Relaxed point defects in TiCr2 (Fd-3m)

Each is one defect in a periodic cell, named by the atoms that it adds and removes. Nearby atoms may have rearranged, and its site needn't be the most stable one. Unless it was free, the lattice is the bulk crystal's, which may come from another functional.

Cu in place of one Ti atom (Cr32CuTi15), relaxed in r2SCAN:
48
Lattice="-6.8229 6.8229 0 0 -6.8229 -6.8229 -6.8229 0 6.8229" pbc="T T T"
Cr -1.696 -5.127 -6.813
Cr -5.127 -1.696 -6.813
Cr -1.696 -6.813 -5.127
Cr -3.409 -5.115 -5.115
Cr -5.115 -3.409 -5.115
Cr -6.813 -1.696 -5.127
Ti -0.849 -4.268 -4.268
Ti -4.268 -0.849 -4.268
Cr -5.115 -5.115 -3.409
Cr -3.41 -3.41 -3.41
Cr -8.515 -1.692 -3.425
Cr -1.707 -1.707 -3.41
Cr -6.813 0.01 -3.421
Cr -5.127 1.696 -3.421
Ti -5.97 -2.559 -2.559
Ti -9.381 0.853 -2.559
Cr -5.127 -6.813 -1.696
Cr -6.813 -5.127 -1.696
Cr -8.515 -3.425 -1.692
Cr -1.707 -3.41 -1.707
Cr -10.248 -1.692 -1.692
Cr -3.41 -1.707 -1.707
Cr -5.115 -0.002 -1.709
Cr -6.825 1.708 -1.709
Ti -7.68 -0.857 -0.857
Ti -4.26 2.563 -0.857
Ti -4.268 -4.268 -0.849
Ti -0.849 -0.849 -0.849
Cr -6.813 -3.421 0.01
Cr -5.115 -1.709 -0.002
Cr -10.244 0.01 0.01
Cr -3.409 -0.002 -0.002
Cr -8.531 1.708 -0.002
Cr -6.825 3.414 -0.002
Ti -9.381 -2.559 0.853
Cu -12.793 0.853 0.853
Ti -5.97 0.853 0.853
Ti -9.381 4.264 0.853
Cr -5.127 -3.421 1.696
Cr -6.825 -1.709 1.708
Cr -8.531 -0.002 1.708
Cr -10.244 1.696 1.696
Ti -4.26 -0.857 2.563
Ti -7.68 2.563 2.563
Cr -6.825 -0.002 3.414
Cr -10.248 3.398 3.398
Ti -9.381 0.853 4.264
Ti -12.793 4.264 4.264

Cu in place of one Cr atom (Cr31CuTi16), relaxed in r2SCAN:
48
Lattice="-6.8229 6.8229 0 0 -6.8229 -6.8229 -6.8229 0 6.8229" pbc="T T T"
Ti -0.856 -4.264 -4.264
Ti -4.264 -0.856 -4.264
Cr -5.146 1.677 -3.452
Cr -3.411 -3.411 -3.411
Cr -8.5 -1.677 -3.371
Cr -1.707 -1.707 -3.409
Cr -6.823 0 -3.411
Ti -5.967 -2.559 -2.559
Ti -9.382 0.856 -2.559
Cr -8.5 -3.371 -1.677
Cr -1.707 -3.409 -1.707
Cr -10.194 -1.677 -1.677
Cr -3.409 -1.707 -1.707
Cr -5.11 0.006 -1.705
Cr -6.817 1.712 -1.705
Ti -4.264 -4.264 -0.856
Ti -0.857 -0.857 -0.857
Ti -4.271 2.552 -0.851
Ti -7.666 -0.843 -0.843
Cr -6.823 -3.411 0
Cr -5.11 -1.705 0.006
Cr -10.234 0 0
Cr -3.411 0 0
Cr -8.528 1.712 0.006
Cr -1.712 1.705 -0.006
Cr -6.823 3.411 0
Cr -5.118 5.11 -0.006
Ti -12.803 0.843 0.843
Ti -9.382 -2.559 0.856
Ti -5.966 0.857 0.857
Ti -9.375 4.271 0.851
Cr -5.146 -3.452 1.677
Cr -6.817 -1.705 1.712
Cr -8.528 0.006 1.712
Cr -1.712 -0.006 1.705
Cr -10.275 1.677 1.677
Cr -3.414 1.707 1.707
Cr -5.116 3.409 1.707
Cr -6.829 5.11 1.705
Ti -4.271 -0.851 2.552
Ti -7.674 2.552 2.552
Cr -6.823 0 3.411
Cr -5.116 1.707 3.409
Cu -10.234 3.411 3.411
Ti -9.375 0.851 4.271
Ti -12.794 4.271 4.271
Cr -5.118 -0.006 5.11
Cr -6.829 1.705 5.11

Cd in place of one Ti atom (CdCr32Ti15), relaxed in r2SCAN:
48
Lattice="-6.8229 6.8229 0 0 -6.8229 -6.8229 -6.8229 0 6.8229" pbc="T T T"
Cr -3.409 -5.11 -5.111
Cr -5.108 -3.412 -5.111
Ti -0.86 -4.249 -4.25
Ti -4.247 -0.862 -4.25
Cr -5.108 -5.11 -3.413
Cr -3.404 -3.407 -3.408
Cr -8.515 -1.695 -3.417
Cr -1.702 -1.705 -3.408
Cr -6.82 0.001 -3.389
Cr -5.11 1.711 -3.388
Ti -5.963 -2.556 -2.557
Ti -9.376 0.858 -2.557
Cr -8.515 -3.416 -1.696
Cr -1.702 -3.407 -1.706
Cr -10.237 -1.695 -1.696
Cr -3.404 -1.705 -1.706
Cr -5.108 -0.001 -1.701
Cr -6.822 1.713 -1.701
Ti -4.247 -4.249 -0.863
Ti -7.672 -0.851 -0.853
Ti -0.86 -0.862 -0.863
Ti -4.258 2.562 -0.852
Cr -6.82 -3.388 0
Cr -5.108 -1.7 -0.002
Cr -10.208 0.001 0
Cr -3.409 -0.001 -0.002
Cr -8.521 1.713 -0.002
Cr -1.722 1.71 0
Cr -6.822 3.412 -0.002
Cr -5.11 5.099 0
Ti -9.376 -2.556 0.857
Cd -12.788 0.856 0.855
Ti -5.965 0.856 0.855
Ti -9.376 4.267 0.853
Cr -5.11 -3.387 1.71
Cr -6.822 -1.7 1.712
Cr -8.521 -0.001 1.712
Cr -1.721 0.002 1.709
Cr -10.208 1.711 1.71
Cr -6.819 5.099 1.709
Ti -4.258 -0.851 2.561
Ti -7.671 2.563 2.562
Cr -6.822 -0.001 3.411
Cr -10.237 3.407 3.406
Ti -9.376 0.854 4.266
Ti -12.789 4.267 4.266
Cr -5.11 0.001 5.098
Cr -6.819 1.71 5.098

Cd in place of one Cr atom (CdCr31Ti16), relaxed in r2SCAN:
48
Lattice="-6.8229 6.8229 0 0 -6.8229 -6.8229 -6.8229 0 6.8229" pbc="T T T"
Cr -3.406 -5.11 -5.111
Cr -5.107 -3.409 -5.111
Ti -0.866 -4.265 -4.266
Ti -4.262 -0.868 -4.266
Cr -5.203 1.619 -3.467
Cr -5.107 -5.11 -3.41
Cr -3.406 -3.409 -3.41
Cr -1.705 -1.707 -3.409
Cr -6.818 0.002 -3.41
Cr -8.433 -1.612 -3.349
Ti -5.947 -2.552 -2.554
Ti -9.373 0.874 -2.554
Cr -1.705 -3.408 -1.709
Cr -3.406 -1.707 -1.708
Cr -5.102 0.006 -1.695
Cr -6.814 1.718 -1.695
Cr -8.433 -3.349 -1.613
Cr -10.172 -1.612 -1.613
Ti -4.262 -4.265 -0.869
Ti -0.86 -0.862 -0.863
Ti -7.642 -0.821 -0.822
Ti -4.274 2.546 -0.805
Cr -6.818 -3.409 0.001
Cr -5.102 -1.693 0.005
Cr -10.228 0.004 0.003
Cr -3.407 0.003 0.002
Cr -8.513 1.718 0.005
Cr -1.71 1.699 -0.001
Cr -6.818 3.414 0.003
Cr -5.121 5.111 -0.001
Ti -12.816 0.827 0.826
Ti -9.362 4.282 0.808
Ti -9.373 -2.552 0.873
Ti -5.952 0.868 0.867
Cr -5.203 -3.467 1.619
Cr -10.291 1.618 1.618
Cr -6.814 -1.693 1.717
Cr -8.513 0.006 1.717
Cr -1.71 0 1.697
Cr -6.82 5.111 1.697
Ti -4.274 -0.804 2.546
Ti -7.624 2.547 2.546
Cr -6.818 0.004 3.413
Cd -10.229 3.415 3.413
Ti -9.362 0.809 4.281
Ti -12.834 4.282 4.281
Cr -5.121 0 5.11
Cr -6.82 1.698 5.11

Mg in place of one Ti atom (Cr32MgTi15), relaxed in r2SCAN:
48
Lattice="-6.8229 6.8229 0 0 -6.8229 -6.8229 -6.8229 0 6.8229" pbc="T T T"
Cr -3.408 -5.112 -5.113
Cr -5.11 -3.411 -5.113
Ti -0.854 -4.255 -4.256
Ti -4.252 -0.857 -4.256
Cr -5.11 -5.112 -3.412
Cr -3.405 -3.408 -3.409
Cr -8.52 -1.699 -3.413
Cr -6.82 0.001 -3.398
Cr -5.11 1.711 -3.398
Ti -5.962 -2.556 -2.557
Ti -9.376 0.859 -2.557
Cr -8.52 -3.412 -1.7
Cr -10.233 -1.699 -1.701
Cr -3.406 -1.704 -1.705
Cr -5.11 0.001 -1.702
Cr -6.82 1.711 -1.702
Cr -8.524 3.415 -1.704
Ti -4.252 -4.255 -0.858
Ti -7.671 -0.85 -0.851
Ti -0.854 -0.856 -0.857
Ti -4.259 2.561 -0.851
Cr -6.82 -3.397 0
Cr -5.11 -1.701 -0.001
Cr -10.217 0.001 0
Cr -3.408 0 -0.001
Cr -8.522 1.711 0
Cr -1.712 1.711 0
Cr -6.82 3.413 0
Cr -5.11 5.108 0
Ti -9.376 -2.556 0.858
Mg -12.788 0.856 0.855
Ti -5.965 0.856 0.855
Ti -9.376 4.267 0.852
Cr -5.11 -3.397 1.71
Cr -6.82 -1.701 1.71
Cr -8.522 0.001 1.71
Cr -1.712 0.001 1.71
Cr -10.218 1.711 1.71
Cr -6.819 5.108 1.71
Ti -4.259 -0.85 2.56
Ti -7.671 2.561 2.56
Cr -8.524 -1.704 3.414
Cr -6.82 0.001 3.412
Cr -10.232 3.411 3.41
Ti -9.376 0.853 4.266
Ti -12.791 4.267 4.266
Cr -5.11 0.001 5.107
Cr -6.82 1.711 5.107

Mg in place of one Cr atom (Cr31MgTi16), relaxed in r2SCAN:
48
Lattice="-6.8229 6.8229 0 0 -6.8229 -6.8229 -6.8229 0 6.8229" pbc="T T T"
Cr -3.408 -5.113 -5.113
Cr -5.113 -3.408 -5.113
Ti -0.875 -4.268 -4.268
Ti -4.268 -0.875 -4.268
Cr -5.182 1.641 -3.479
Cr -5.113 -5.113 -3.408
Cr -3.411 -3.411 -3.411
Cr -1.71 -1.71 -3.415
Cr -6.823 0 -3.411
Cr -8.464 -1.641 -3.344
Ti -5.948 -2.555 -2.555
Ti -9.378 0.875 -2.555
Cr -1.71 -3.415 -1.71
Cr -3.415 -1.71 -1.71
Cr -5.11 0.008 -1.699
Cr -6.815 1.713 -1.699
Cr -8.464 -3.344 -1.641
Cr -10.167 -1.641 -1.641
Ti -4.268 -4.268 -0.875
Ti -0.869 -0.869 -0.869
Ti -7.646 -0.823 -0.823
Ti -4.274 2.549 -0.802
Cr -6.823 -3.411 0
Cr -5.11 -1.699 0.008
Cr -10.234 0 0
Cr -3.411 0 0
Cr -8.522 1.713 0.008
Cr -1.713 1.699 -0.008
Cr -6.823 3.411 0
Cr -5.124 5.11 -0.008
Ti -12.823 0.823 0.823
Ti -9.372 4.274 0.802
Ti -9.378 -2.555 0.875
Ti -5.954 0.869 0.869
Cr -5.182 -3.479 1.641
Cr -10.302 1.641 1.641
Cr -6.815 -1.699 1.713
Cr -8.522 0.008 1.713
Cr -1.713 -0.008 1.699
Cr -6.831 5.11 1.699
Ti -4.274 -0.802 2.549
Ti -7.625 2.549 2.549
Cr -6.823 0 3.411
Mg -10.234 3.411 3.411
Ti -9.372 0.802 4.274
Ti -12.844 4.274 4.274
Cr -5.124 -0.008 5.11
Cr -6.831 1.699 5.11

Hf in place of one Ti atom (Cr32HfTi15), relaxed in r2SCAN:
48
Lattice="-6.8229 6.8229 0 0 -6.8229 -6.8229 -6.8229 0 6.8229" pbc="T T T"
Cr -3.411 -5.114 -5.115
Cr -5.111 -3.413 -5.115
Ti -0.861 -4.248 -4.249
Ti -4.245 -0.863 -4.249
Cr -5.112 -5.114 -3.414
Cr -3.406 -3.409 -3.409
Cr -8.527 -1.707 -3.405
Cr -6.827 -0.006 -3.389
Ti -5.963 -2.556 -2.557
Ti -9.376 0.858 -2.557
Cr -8.527 -3.404 -1.708
Cr -10.225 -1.707 -1.708
Cr -3.406 -1.703 -1.704
Cr -5.111 0.003 -1.7
Cr -6.818 1.709 -1.7
Cr -8.523 3.414 -1.704
Ti -4.245 -4.248 -0.864
Ti -0.861 -0.863 -0.864
Ti -7.669 -0.848 -0.849
Ti -4.261 2.559 -0.849
Cr -6.827 -3.388 -0.007
Cr -5.112 -1.699 0.001
Cr -10.209 -0.006 -0.008
Cr -3.411 0.002 0.001
Cr -8.519 1.709 0.002
Cr -6.818 3.41 0.001
Ti -9.376 -2.556 0.857
Hf -12.788 0.856 0.855
Ti -5.965 0.856 0.855
Ti -9.376 4.267 0.853
Cr -6.818 -1.699 1.708
Cr -8.52 0.002 1.708
Cr -10.209 1.718 1.717
Cr -11.926 3.435 1.717
Cr -6.827 5.099 1.717
Cr -8.544 6.817 1.717
Ti -4.261 -0.848 2.558
Ti -7.668 2.559 2.558
Cr -8.523 -1.703 3.413
Cr -6.818 0.002 3.409
Cr -11.925 1.718 3.434
Cr -10.224 3.419 3.418
Ti -9.376 0.854 4.266
Ti -12.79 4.267 4.266
Cr -6.827 1.718 5.098
Cr -11.926 6.817 5.098
Cr -8.544 1.718 6.816
Cr -11.926 5.1 6.816

Hf in place of one Cr atom (Cr31HfTi16), relaxed in r2SCAN:
48
Lattice="-6.8229 6.8229 0 0 -6.8229 -6.8229 -6.8229 0 6.8229" pbc="T T T"
Cr -3.407 -5.113 -5.113
Cr -5.113 -3.407 -5.113
Ti -0.877 -4.269 -4.269
Ti -4.269 -0.877 -4.269
Cr -5.113 -5.113 -3.407
Cr -3.411 -3.411 -3.411
Cr -1.71 -1.71 -3.416
Cr -8.449 -1.626 -3.381
Cr -6.823 0 -3.411
Cr -5.197 1.626 -3.442
Ti -5.946 -2.553 -2.553
Ti -9.376 0.877 -2.553
Cr -1.71 -3.416 -1.71
Cr -3.416 -1.71 -1.71
Cr -5.113 -0.003 -1.696
Cr -6.826 1.71 -1.696
Cr -8.449 -3.381 -1.626
Cr -10.204 -1.626 -1.626
Ti -4.269 -4.269 -0.877
Ti -0.864 -0.864 -0.864
Ti -7.647 -0.824 -0.824
Ti -4.279 2.544 -0.786
Cr -6.823 -3.411 0
Cr -5.113 -1.696 -0.003
Cr -10.234 0 0
Cr -3.411 0 0
Cr -8.519 1.71 -0.003
Cr -1.71 1.696 0.003
Cr -6.823 3.411 0
Cr -5.127 5.113 0.003
Ti -12.821 0.824 0.824
Ti -9.367 4.279 0.786
Ti -9.376 -2.553 0.877
Ti -5.959 0.864 0.864
Cr -5.197 -3.442 1.626
Cr -10.264 1.626 1.626
Cr -6.826 -1.696 1.71
Cr -8.519 -0.003 1.71
Cr -1.71 0.003 1.696
Cr -6.82 5.113 1.696
Ti -4.279 -0.786 2.544
Ti -7.609 2.544 2.544
Cr -6.823 0 3.411
Hf -10.234 3.411 3.411
Ti -9.367 0.786 4.279
Ti -12.86 4.279 4.279
Cr -5.127 0.003 5.113
Cr -6.82 1.696 5.113

Sn in place of one Ti atom (Cr32SnTi15), relaxed in r2SCAN:
48
Lattice="-6.8229 6.8229 0 0 -6.8229 -6.8229 -6.8229 0 6.8229" pbc="T T T"
Cr -3.415 -5.112 -5.112
Cr -5.112 -3.415 -5.112
Ti -0.862 -4.255 -4.255
Ti -4.255 -0.862 -4.255
Cr -5.112 -5.112 -3.415
Cr -3.41 -3.41 -3.41
Cr -8.524 -1.701 -3.416
Cr -1.707 -1.707 -3.41
Cr -6.824 -0.001 -3.39
Cr -5.116 1.707 -3.39
Ti -5.968 -2.559 -2.559
Ti -9.381 0.855 -2.559
Cr -8.524 -3.416 -1.701
Cr -1.707 -3.41 -1.707
Cr -10.239 -1.701 -1.701
Cr -3.41 -1.707 -1.707
Cr -5.112 -0.005 -1.703
Cr -6.828 1.711 -1.703
Ti -4.255 -4.255 -0.862
Ti -7.676 -0.853 -0.853
Ti -0.862 -0.862 -0.862
Ti -4.264 2.559 -0.853
Cr -6.824 -3.39 -0.001
Cr -5.112 -1.703 -0.005
Cr -10.213 -0.001 -0.001
Cr -3.415 -0.005 -0.005
Cr -8.525 1.711 -0.005
Cr -1.727 1.707 -0.001
Cr -6.828 3.408 -0.005
Cr -5.116 5.095 -0.001
Ti -9.381 -2.559 0.855
Sn -12.793 0.853 0.853
Ti -5.97 0.853 0.853
Ti -9.381 4.264 0.851
Cr -5.116 -3.39 1.707
Cr -6.828 -1.703 1.711
Cr -8.525 -0.005 1.711
Cr -1.727 -0.001 1.707
Cr -10.213 1.707 1.707
Cr -6.824 5.095 1.707
Ti -4.264 -0.853 2.559
Ti -7.676 2.559 2.559
Cr -6.828 -0.005 3.408
Cr -10.239 3.407 3.407
Ti -9.381 0.851 4.264
Ti -12.795 4.264 4.264
Cr -5.116 -0.001 5.095
Cr -6.824 1.707 5.095

Sn in place of one Cr atom (Cr31SnTi16), relaxed in r2SCAN:
48
Lattice="-6.8229 6.8229 0 0 -6.8229 -6.8229 -6.8229 0 6.8229" pbc="T T T"
Cr -3.412 -5.114 -5.114
Cr -5.114 -3.412 -5.114
Ti -0.873 -4.266 -4.266
Ti -4.266 -0.873 -4.266
Cr -5.212 1.611 -3.457
Cr -5.114 -5.114 -3.412
Cr -3.411 -3.411 -3.411
Cr -1.709 -1.709 -3.411
Cr -8.434 -1.611 -3.366
Cr -6.823 0 -3.411
Ti -5.95 -2.557 -2.557
Ti -9.379 0.873 -2.557
Cr -1.709 -3.411 -1.709
Cr -3.411 -1.709 -1.709
Cr -5.11 -0.001 -1.691
Cr -6.824 1.713 -1.691
Cr -8.434 -3.366 -1.611
Cr -10.188 -1.611 -1.611
Ti -4.266 -4.266 -0.873
Ti -0.866 -0.866 -0.866
Ti -7.65 -0.827 -0.827
Ti -4.276 2.547 -0.797
Cr -6.823 -3.411 0
Cr -5.11 -1.691 -0.001
Cr -10.234 0 0
Cr -3.411 0 0
Cr -8.514 1.713 -0.001
Cr -1.713 1.691 0.001
Cr -6.823 3.411 0
Cr -5.131 5.11 0.001
Ti -12.819 0.827 0.827
Ti -9.37 4.276 0.797
Ti -9.379 -2.557 0.873
Ti -5.957 0.866 0.866
Cr -5.212 -3.457 1.611
Cr -10.28 1.611 1.611
Cr -6.824 -1.691 1.713
Cr -8.514 -0.001 1.713
Cr -1.713 0.001 1.691
Cr -6.822 5.11 1.691
Ti -4.276 -0.797 2.547
Ti -7.62 2.547 2.547
Cr -6.823 0 3.411
Sn -10.234 3.411 3.411
Ti -9.37 0.797 4.276
Ti -12.849 4.276 4.276
Cr -5.131 0.001 5.11
Cr -6.822 1.691 5.11

Ga in place of one Ti atom (Cr32GaTi15), relaxed in r2SCAN:
48
Lattice="-6.8229 6.8229 0 0 -6.8229 -6.8229 -6.8229 0 6.8229" pbc="T T T"
Cr -1.698 -5.122 -6.813
Cr -5.12 -1.7 -6.813
Cr -1.698 -6.812 -5.123
Cr -3.406 -5.111 -5.112
Cr -5.109 -3.408 -5.112
Cr -6.81 -1.7 -5.123
Ti -0.843 -4.266 -4.267
Ti -4.264 -0.845 -4.267
Cr -5.109 -5.111 -3.409
Cr -3.405 -3.407 -3.409
Cr -8.515 -1.695 -3.418
Cr -6.81 0.011 -3.412
Cr -5.12 1.701 -3.412
Ti -5.965 -2.556 -2.557
Ti -9.376 0.856 -2.557
Cr -5.12 -6.812 -1.701
Cr -6.81 -5.122 -1.701
Cr -8.515 -3.416 -1.696
Cr -1.702 -3.408 -1.705
Cr -10.237 -1.695 -1.696
Cr -3.405 -1.704 -1.705
Cr -5.109 0 -1.704
Cr -6.821 1.712 -1.704
Ti -7.673 -0.852 -0.853
Ti -4.257 2.564 -0.853
Ti -4.264 -4.266 -0.846
Ti -0.843 -0.845 -0.846
Cr -6.81 -3.411 0.009
Cr -5.109 -1.703 -0.001
Cr -10.232 0.01 0.009
Cr -3.405 0 -0.001
Cr -8.524 1.712 -0.001
Cr -6.821 3.415 -0.001
Ti -9.376 -2.556 0.855
Ga -12.788 0.856 0.855
Ti -5.965 0.856 0.855
Ti -9.376 4.267 0.855
Cr -5.12 -3.411 1.7
Cr -6.821 -1.703 1.711
Cr -8.524 0 1.711
Cr -10.232 1.701 1.7
Ti -4.257 -0.852 2.563
Ti -7.673 2.564 2.563
Cr -8.524 -1.704 3.414
Cr -6.821 0 3.414
Cr -10.237 3.406 3.405
Ti -9.376 0.856 4.266
Ti -12.788 4.267 4.266

Ga in place of one Cr atom (Cr31GaTi16), relaxed in r2SCAN:
48
Lattice="-6.8229 6.8229 0 0 -6.8229 -6.8229 -6.8229 0 6.8229" pbc="T T T"
Ti -0.864 -4.264 -4.264
Ti -4.264 -0.864 -4.264
Cr -5.16 1.663 -3.454
Cr -3.411 -3.411 -3.411
Cr -8.486 -1.663 -3.369
Cr -1.706 -1.706 -3.409
Cr -6.823 0 -3.411
Ti -5.959 -2.559 -2.559
Ti -9.382 0.864 -2.559
Cr -8.486 -3.369 -1.663
Cr -1.706 -3.409 -1.706
Cr -10.192 -1.663 -1.663
Cr -3.409 -1.706 -1.706
Cr -5.112 0.004 -1.701
Cr -6.818 1.711 -1.701
Ti -4.264 -4.264 -0.864
Ti -0.861 -0.861 -0.861
Ti -7.661 -0.838 -0.838
Ti -4.27 2.553 -0.832
Cr -6.823 -3.411 0
Cr -5.112 -1.701 0.004
Cr -10.234 0 0
Cr -3.411 0 0
Cr -8.524 1.711 0.004
Cr -1.711 1.701 -0.004
Cr -6.823 3.411 0
Cr -5.122 5.112 -0.004
Ti -12.807 0.838 0.838
Ti -9.376 4.27 0.832
Ti -9.382 -2.559 0.864
Ti -5.962 0.861 0.861
Cr -5.16 -3.454 1.663
Cr -6.818 -1.701 1.711
Cr -8.524 0.004 1.711
Cr -1.711 -0.004 1.701
Cr -10.277 1.663 1.663
Cr -3.414 1.706 1.706
Cr -5.117 3.409 1.706
Cr -6.827 5.112 1.701
Ti -4.27 -0.832 2.553
Ti -7.655 2.553 2.553
Cr -6.823 0 3.411
Cr -5.117 1.706 3.409
Ga -10.234 3.411 3.411
Ti -9.376 0.832 4.27
Ti -12.813 4.27 4.27
Cr -5.122 -0.004 5.112
Cr -6.827 1.701 5.112
